Relaxed structures: Si0.40625Ge0.59375/Si0.5Ge0.375Sn0.125 on Si(001)

Each layer is strained to the substrate's lattice, and an alloy is one quasirandom cell.

Bulk Si0.5Ge0.375Sn0.125, strained in its (001) plane (12 Ge, 16 Si and 4 Sn atoms), relaxed in r2SCAN+rVV10:
32
Lattice="7.682 0 0 0 7.682 0 0 0 11.6085" pbc="T T T"
Ge 7.595 0.019 0.558
Ge 0.009 3.821 0.626
Ge 3.939 0.112 0.743
Si 3.809 3.75 0.801
Si 5.826 0.152 2.107
Ge 5.773 3.693 2.102
Ge 1.884 3.822 2.204
Sn 1.867 7.672 2.216
Sn 5.862 5.79 3.54
Si 5.819 1.896 3.651
Si 1.788 5.653 3.696
Ge 1.888 1.995 3.791
Ge 3.912 1.925 5.138
Si 7.634 1.93 5.133
Si 0.056 5.744 5.213
Sn 3.764 5.757 5.213
Si 0.008 0.029 6.527
Si 7.644 3.808 6.524
Si 3.844 0.107 6.681
Si 3.886 3.735 6.67
Ge 1.882 3.787 7.948
Si 5.807 0.013 7.969
Si 1.885 0.054 7.954
Si 5.808 3.835 7.965
Ge 1.819 5.79 9.325
Si 5.867 5.75 9.286
Ge 1.878 1.894 9.436
Ge 5.803 1.944 9.403
Si 7.681 1.933 10.823
Si 7.634 5.751 10.793
Ge 3.836 1.969 10.852
Sn 3.886 5.736 10.851

A superlattice of the two layers (48 Ge, 41 Si and 7 Sn atoms), relaxed in r2SCAN:
96
Lattice="7.682 0 0 0 7.682 0 0 0 34.342" pbc="T T T"
Si 0.039 0.003 0.666
Ge 7.66 3.82 0.695
Si 3.82 0.118 0.79
Si 3.876 3.704 0.803
Si 1.902 0.044 2.096
Ge 5.797 0.023 2.107
Ge 1.928 3.779 2.128
Ge 5.767 3.796 2.193
Ge 1.955 5.79 3.487
Ge 1.879 1.873 3.583
Si 5.796 1.889 3.572
Ge 5.741 5.771 3.577
Ge 3.869 1.894 4.943
Ge 7.646 1.9 5.024
Ge 0.033 5.767 4.965
Si 3.82 5.771 4.955
Ge 0.028 3.849 6.426
Ge 3.815 3.857 6.357
Ge 3.841 7.65 6.393
Ge -0.001 7.66 6.461
Si 1.943 0.017 7.809
Si 1.94 3.815 7.815
Ge 5.743 3.876 7.822
Si 5.738 7.644 7.815
Si 1.956 1.909 9.175
Ge 5.727 1.884 9.206
Ge 1.954 5.765 9.182
Si 5.726 5.795 9.214
Ge 0.04 1.879 10.587
Si 3.803 1.908 10.602
Si 3.859 5.776 10.6
Ge 7.658 5.804 10.584
Si 3.833 3.848 11.916
Ge 0.002 3.848 11.979
Si 0.019 7.677 12.035
Si 3.815 7.678 11.967
Ge 5.733 0.027 13.391
Ge 5.708 3.814 13.35
Ge 1.967 3.883 13.368
Si 1.942 7.655 13.363
Ge 1.952 1.902 14.723
Si 5.721 1.949 14.782
Ge 5.712 5.734 14.805
Ge 1.961 5.798 14.854
Ge 7.673 1.956 16.1
Ge 3.838 1.966 16.22
Ge 7.652 5.756 16.236
Si 3.863 5.738 16.284
Ge 3.925 0.006 17.622
Ge 7.595 0.076 17.567
Ge 0.017 3.794 17.647
Si 3.809 3.853 17.677
Si 5.782 0.155 19.04
Ge 5.739 3.713 19.039
Ge 1.922 3.838 19.15
Sn 1.893 7.676 19.164
Sn 5.868 5.802 20.479
Si 5.774 1.905 20.571
Si 1.79 5.661 20.639
Ge 1.926 2.005 20.721
Si 7.631 1.934 22.016
Ge 3.915 1.93 22.097
Si 0.057 5.749 22.145
Sn 3.768 5.764 22.145
Si 0.006 0.044 23.433
Si 7.642 3.801 23.429
Si 3.844 0.107 23.614
Si 3.888 3.748 23.602
Si 5.812 0.017 24.88
Si 1.878 0.059 24.866
Ge 1.876 3.79 24.857
Si 5.816 3.835 24.878
Ge 1.813 5.793 26.23
Si 5.874 5.752 26.187
Ge 1.874 1.899 26.341
Ge 5.806 1.944 26.309
Si 7.68 1.933 27.726
Ge 3.835 1.972 27.746
Sn 3.889 5.735 27.745
Si 7.632 5.753 27.694
Ge 7.598 0.016 29.062
Ge 0.003 3.825 29.127
Ge 3.943 0.114 29.237
Si 3.813 3.748 29.302
Si 5.826 0.153 30.602
Ge 5.774 3.691 30.605
Ge 1.881 3.819 30.691
Sn 1.875 7.659 30.707
Sn 5.849 5.793 32.033
Si 5.828 1.89 32.145
Si 1.803 5.641 32.182
Ge 1.877 1.99 32.265
Ge 3.905 1.92 33.595
Si 7.643 1.906 33.628
Sn 3.764 5.74 33.717
Si 0.061 5.757 33.674
